Relaxed structures: Fm-3m Pt(100) on Fddd Sc2S3(111)

9 cells of Pt(100) on 1 of Sc2S3(111), with [01-3] along [1-10]; the film is strained by +4.1% and +0.4% in the plane and −3.7% along its normal. The learned potential PET-MAD placed the film on the substrate, for up to three pairs of terminations. DFT then relaxed up to 6 Å on each side of the interface, with the rest of the substrate held and the rest of the film rigid, and the same atoms of each slab alone.

The interface (54 Pt, 48 S and 32 Sc atoms), relaxed in r2SCAN+rVV10:
134
Lattice="6.3706 0 0 2.1405 11.4297 0 0 0 48" pbc="T T F"
S 7.88 8.367 7.06
S 0.203 0.517 8.175
Sc 1.22 6.447 8.361
S 3.232 2.327 8.694
Sc 7.775 9.824 9.021
S 6.492 4.271 9.113
S 3.302 5.975 9.619
Sc 2.149 0.36 9.72
Sc 5.377 1.959 9.873
S 6.532 7.724 10.155
Sc 2.264 3.767 10.512
S 3.312 9.528 10.598
S 6.544 11.221 10.836
Sc 5.45 5.56 11.073
S 1.062 1.648 11.493
Sc 2.255 7.328 11.563
S 4.357 3.444 11.92
S 1.215 5.164 12.437
Sc 2.197 10.919 12.476
S 4.294 6.867 12.966
S 7.605 8.75 13.434
Sc 3.287 4.702 13.912
S 4.324 10.456 13.971
S 5.402 0.744 14.46
Sc 3.287 8.292 14.891
S 2.216 2.616 14.971
S 5.368 4.345 15.422
Sc 6.472 10.021 15.363
S 2.279 6.086 15.826
Sc 1.146 0.422 15.863
Sc 4.332 2.181 16.343
S 5.339 7.946 16.379
Sc 1.146 4.012 16.842
S 2.25 9.688 16.783
S 5.402 11.417 17.235
Sc 4.332 5.741 17.314
S 6.447 1.859 17.745
S 3.295 3.577 18.234
Sc 4.332 9.331 18.294
S 6.384 5.283 18.771
S 3.324 7.166 19.24
Sc 5.377 3.118 19.717
S 6.413 8.871 19.777
S 3.261 10.59 20.266
Sc 5.377 6.707 20.697
S 4.306 1.032 20.777
S 1.087 2.76 21.228
Sc 2.191 8.436 21.169
S 4.369 4.502 21.632
Sc 5.377 10.268 21.669
Sc 6.421 0.596 22.148
S 7.429 6.362 22.185
Sc 3.236 2.428 22.648
S 4.34 8.104 22.589
S 7.492 9.832 23.041
Sc 6.421 4.157 23.12
S 2.166 0.274 23.551
S 5.385 1.993 24.04
Sc 6.421 7.746 24.1
S 2.103 3.698 24.577
S 5.39 5.577 24.985
S 2.123 7.309 25.519
Sc 1.085 1.555 25.568
S 5.378 9.06 26.015
Sc 1.06 5.136 26.435
S 2.134 10.981 26.714
Sc 4.274 6.872 26.856
S 3.166 1.27 27.279
Sc 7.497 8.735 27.417
S 6.433 2.941 27.523
S 3.126 4.746 27.812
Sc 4.349 10.417 27.909
S 6.432 6.578 28.26
Sc 5.317 0.869 28.735
S 3.25 8.244 28.691
Sc 2.039 2.721 29.04
S 6.335 10.006 29.492
Sc 2.183 6.19 29.673
S 1.114 0.167 29.819
S 5.103 4.562 30.307
Pt 4.543 0.201 31.327
Pt 2.057 1.487 31.441
Pt 5.775 2.618 31.397
Pt 3.102 3.945 31.366
Pt 5.591 8.878 31.468
Pt 6.965 5.152 31.577
Pt 4.322 6.427 31.555
Pt 2.925 10.131 31.574
Pt 1.729 7.702 31.698
Pt 6.43 0.766 33.368
Pt 3.869 1.965 33.391
Pt 1.307 3.234 33.444
Pt 3.716 8.355 33.438
Pt 4.84 10.898 33.42
Pt 5.029 4.49 33.528
Pt 2.444 5.759 33.491
Pt 6.211 7.081 33.521
Pt 7.392 9.697 33.471
Pt 1.964 1.34 35.326
Pt 5.754 2.608 35.345
Pt 1.78 7.729 35.343
Pt 2.935 10.261 35.334
Pt 4.567 0.104 35.35
Pt 3.153 3.861 35.36
Pt 6.946 5.163 35.364
Pt 4.338 6.439 35.368
Pt 5.537 8.992 35.362
Pt 6.462 0.717 37.22
Pt 3.868 1.987 37.22
Pt 1.275 3.257 37.22
Pt 5.052 4.527 37.22
Pt 2.458 5.797 37.22
Pt 6.235 7.067 37.22
Pt 3.642 8.337 37.22
Pt 7.419 9.607 37.22
Pt 4.825 10.877 37.22
Pt 4.575 0.083 39.108
Pt 1.982 1.353 39.108
Pt 5.759 2.623 39.108
Pt 3.165 3.893 39.108
Pt 6.942 5.162 39.108
Pt 4.349 6.432 39.108
Pt 1.755 7.702 39.108
Pt 5.532 8.972 39.108
Pt 2.939 10.242 39.108
Pt 6.464 0.72 40.951
Pt 3.871 1.99 40.951
Pt 1.277 3.26 40.951
Pt 5.054 4.53 40.951
Pt 2.461 5.8 40.951
Pt 6.238 7.069 40.951
Pt 3.644 8.339 40.951
Pt 7.421 9.609 40.951
Pt 4.828 10.879 40.951

The slab of Fddd Sc2S3(111) alone (48 S and 32 Sc atoms), relaxed in r2SCAN+rVV10:
80
Lattice="6.3706 0 0 2.1405 11.4297 0 0 0 38.4" pbc="T T F"
S 7.88 8.367 7.257
S 0.203 0.517 8.372
Sc 1.22 6.447 8.558
S 3.232 2.327 8.891
Sc 7.775 9.824 9.218
S 6.492 4.271 9.31
S 3.302 5.975 9.816
Sc 2.149 0.36 9.917
Sc 5.377 1.959 10.07
S 6.532 7.724 10.352
Sc 2.264 3.767 10.71
S 3.312 9.528 10.795
S 6.544 11.221 11.034
Sc 5.45 5.56 11.27
S 1.062 1.648 11.69
Sc 2.255 7.328 11.76
S 4.357 3.444 12.117
S 1.215 5.164 12.634
Sc 2.197 10.919 12.673
S 4.294 6.867 13.163
S 7.605 8.75 13.631
Sc 3.287 4.702 14.109
S 4.324 10.456 14.168
S 5.402 0.744 14.657
Sc 3.287 8.292 15.088
S 2.216 2.616 15.168
S 5.368 4.345 15.62
Sc 6.472 10.021 15.56
S 2.279 6.086 16.023
Sc 1.146 0.422 16.06
Sc 4.332 2.181 16.54
S 5.339 7.946 16.576
Sc 1.146 4.012 17.039
S 2.25 9.688 16.98
S 5.402 11.417 17.432
Sc 4.332 5.741 17.511
S 6.447 1.859 17.942
S 3.295 3.577 18.431
Sc 4.332 9.331 18.491
S 6.384 5.283 18.968
S 3.324 7.166 19.437
Sc 5.377 3.118 19.915
S 6.413 8.871 19.974
S 3.261 10.59 20.463
Sc 5.377 6.707 20.894
S 4.306 1.032 20.974
S 1.087 2.76 21.425
Sc 2.191 8.436 21.366
S 4.369 4.502 21.829
Sc 5.377 10.268 21.866
Sc 6.421 0.596 22.346
S 7.429 6.362 22.382
Sc 3.236 2.428 22.845
S 4.34 8.104 22.786
S 7.492 9.832 23.238
Sc 6.421 4.157 23.317
S 2.166 0.274 23.748
S 5.385 1.993 24.237
Sc 6.421 7.746 24.297
S 2.103 3.698 24.774
S 5.396 5.587 25.213
Sc 1.133 1.52 25.726
S 2.11 7.285 25.768
S 5.342 9 26.289
Sc 1.063 5.109 26.635
S 2.269 10.797 26.715
Sc 4.24 6.88 27.125
S 3.157 1.237 27.379
S 6.376 2.917 27.603
Sc 7.438 8.683 27.698
S 3.152 4.724 28.039
Sc 4.322 10.482 28.337
Sc 5.41 0.656 28.49
S 6.393 6.465 28.58
S 3.211 8.171 29.096
Sc 1.91 2.63 29.185
S 6.466 10.112 29.514
Sc 2.096 5.996 29.843
S 0.979 0.499 30.032
S 1.81 4.071 31.138

The strained slab of Fm-3m Pt(100) alone (54 Pt atoms), relaxed in r2SCAN+rVV10:
54
Lattice="6.3706 0 0 2.1405 11.4297 0 0 0 22.4" pbc="T T F"
Pt 4.58 0.086 6.525
Pt 1.989 1.354 6.527
Pt 5.763 2.626 6.527
Pt 3.171 3.895 6.527
Pt 6.948 5.165 6.527
Pt 4.354 6.436 6.526
Pt 1.76 7.705 6.527
Pt 5.537 8.976 6.526
Pt 2.946 10.245 6.527
Pt 6.468 0.717 8.366
Pt 3.875 1.987 8.367
Pt 1.281 3.257 8.366
Pt 5.058 4.527 8.367
Pt 2.464 5.796 8.367
Pt 6.241 7.067 8.366
Pt 3.648 8.336 8.366
Pt 7.426 9.606 8.366
Pt 4.832 10.876 8.368
Pt 4.578 0.079 10.255
Pt 1.984 1.349 10.254
Pt 5.761 2.619 10.254
Pt 3.167 3.89 10.255
Pt 6.944 5.16 10.255
Pt 4.351 6.429 10.255
Pt 1.757 7.699 10.255
Pt 5.534 8.969 10.255
Pt 2.941 10.239 10.255
Pt 6.467 0.714 12.144
Pt 3.873 1.984 12.144
Pt 1.279 3.254 12.144
Pt 5.057 4.524 12.144
Pt 2.463 5.794 12.144
Pt 6.24 7.064 12.144
Pt 3.646 8.334 12.144
Pt 7.424 9.604 12.144
Pt 4.83 10.874 12.144
Pt 4.58 0.08 14.032
Pt 1.987 1.35 14.032
Pt 5.764 2.62 14.032
Pt 3.17 3.89 14.032
Pt 6.947 5.16 14.032
Pt 4.354 6.43 14.032
Pt 1.76 7.7 14.032
Pt 5.537 8.97 14.032
Pt 2.944 10.239 14.032
Pt 6.469 0.717 15.875
Pt 3.876 1.987 15.875
Pt 1.282 3.257 15.875
Pt 5.059 4.527 15.875
Pt 2.466 5.797 15.875
Pt 6.243 7.067 15.875
Pt 3.649 8.337 15.875
Pt 7.426 9.607 15.875
Pt 4.833 10.877 15.875
